Relaxed structures from a DFT study of the reaction HCl* → Cl* + H* on Si-terminated CoSi2(111) precovered with 8.1 Cl per nm²

They can include metastable forms and reference structures, such as a clean host or a free molecule. Learned potentials proposed many of the starting structures, and made any amorphous part.

A slab (Cl9Co36Si72), relaxed in rev-vdW-DF2 with the first 54 atoms held:
117
Lattice="11.3475 0 0 -5.6737 9.8272 0 0 0 27.5" pbc="T T F"
Si 0 2.184 6
Si 3.783 2.184 6
Si 7.565 2.184 6
Si -1.891 5.46 6
Si 1.891 5.46 6
Si 5.674 5.46 6
Si -3.782 8.735 6
Si 0 8.735 6
Si 3.783 8.735 6
Co 1.891 1.092 6.772
Co 5.674 1.092 6.772
Co 9.456 1.092 6.772
Co 0 4.368 6.772
Co 3.783 4.368 6.772
Co 7.565 4.368 6.772
Co -1.891 7.643 6.772
Co 1.891 7.643 6.772
Co 5.674 7.643 6.772
Si 0 0 7.544
Si 3.783 0 7.544
Si 7.565 0 7.544
Si -1.891 3.276 7.544
Si 1.891 3.276 7.544
Si 5.674 3.276 7.544
Si -3.783 6.552 7.544
Si 0 6.552 7.544
Si 3.783 6.552 7.544
Si 1.891 1.092 9.088
Si 5.674 1.092 9.088
Si 9.456 1.092 9.088
Si 0 4.368 9.088
Si 3.783 4.368 9.088
Si 7.565 4.368 9.088
Si -1.891 7.643 9.088
Si 1.891 7.643 9.088
Si 5.674 7.643 9.088
Co 0 0 9.861
Co 3.783 0 9.861
Co 7.565 0 9.861
Co -1.891 3.276 9.861
Co 1.891 3.276 9.861
Co 5.674 3.276 9.861
Co -3.783 6.552 9.861
Co 0 6.552 9.861
Co 3.783 6.552 9.861
Si 0 2.184 10.633
Si 3.783 2.184 10.633
Si 7.565 2.184 10.633
Si -1.891 5.46 10.633
Si 1.891 5.46 10.633
Si 5.674 5.46 10.633
Si -3.782 8.735 10.633
Si 0 8.735 10.633
Si 3.783 8.735 10.633
Si -1.868 3.263 12.14
Si 1.915 3.263 12.14
Si 5.697 3.263 12.14
Si -3.759 6.538 12.14
Si 0.023 6.538 12.14
Si 3.806 6.538 12.14
Si -5.65 9.814 12.14
Si -1.868 9.814 12.14
Si 1.915 9.814 12.14
Co 0.026 2.169 13.017
Co 3.809 2.169 13.017
Co 7.591 2.169 13.017
Co -1.865 5.445 13.017
Co 1.918 5.445 13.017
Co 5.7 5.445 13.017
Co -3.756 8.72 13.017
Co 0.026 8.72 13.017
Co 3.809 8.72 13.017
Si 1.9 1.087 13.541
Si 5.683 1.087 13.541
Si 9.465 1.087 13.541
Si 0.009 4.363 13.541
Si 3.791 4.363 13.541
Si 7.574 4.363 13.541
Si -1.882 7.639 13.541
Si 1.9 7.638 13.541
Si 5.683 7.638 13.541
Si -0.714 2.596 15.295
Si 3.069 2.596 15.295
Si 6.851 2.597 15.295
Si -2.606 5.872 15.294
Si 1.177 5.872 15.295
Si 4.959 5.872 15.295
Si -4.497 9.148 15.295
Si -0.714 9.148 15.295
Si 3.068 9.148 15.295
Co 1.158 1.516 15.618
Co 4.94 1.516 15.618
Co 8.723 1.516 15.618
Co -0.734 4.792 15.618
Co 3.049 4.791 15.618
Co 6.831 4.792 15.618
Co -2.625 8.067 15.618
Co 1.158 8.067 15.618
Co 4.94 8.067 15.618
Si 3.034 0.433 16.634
Si 6.816 0.433 16.634
Si 10.599 0.432 16.634
Si 1.143 3.708 16.634
Si 4.926 3.708 16.634
Si 8.708 3.708 16.634
Si -0.749 6.984 16.634
Si 3.034 6.984 16.634
Si 6.817 6.984 16.634
Cl 3.095 0.398 18.695
Cl 6.877 0.397 18.695
Cl 10.659 0.397 18.695
Cl 1.203 3.674 18.695
Cl 4.988 3.672 18.695
Cl 8.768 3.674 18.695
Cl -0.687 6.949 18.695
Cl 3.094 6.949 18.695
Cl 6.878 6.946 18.694
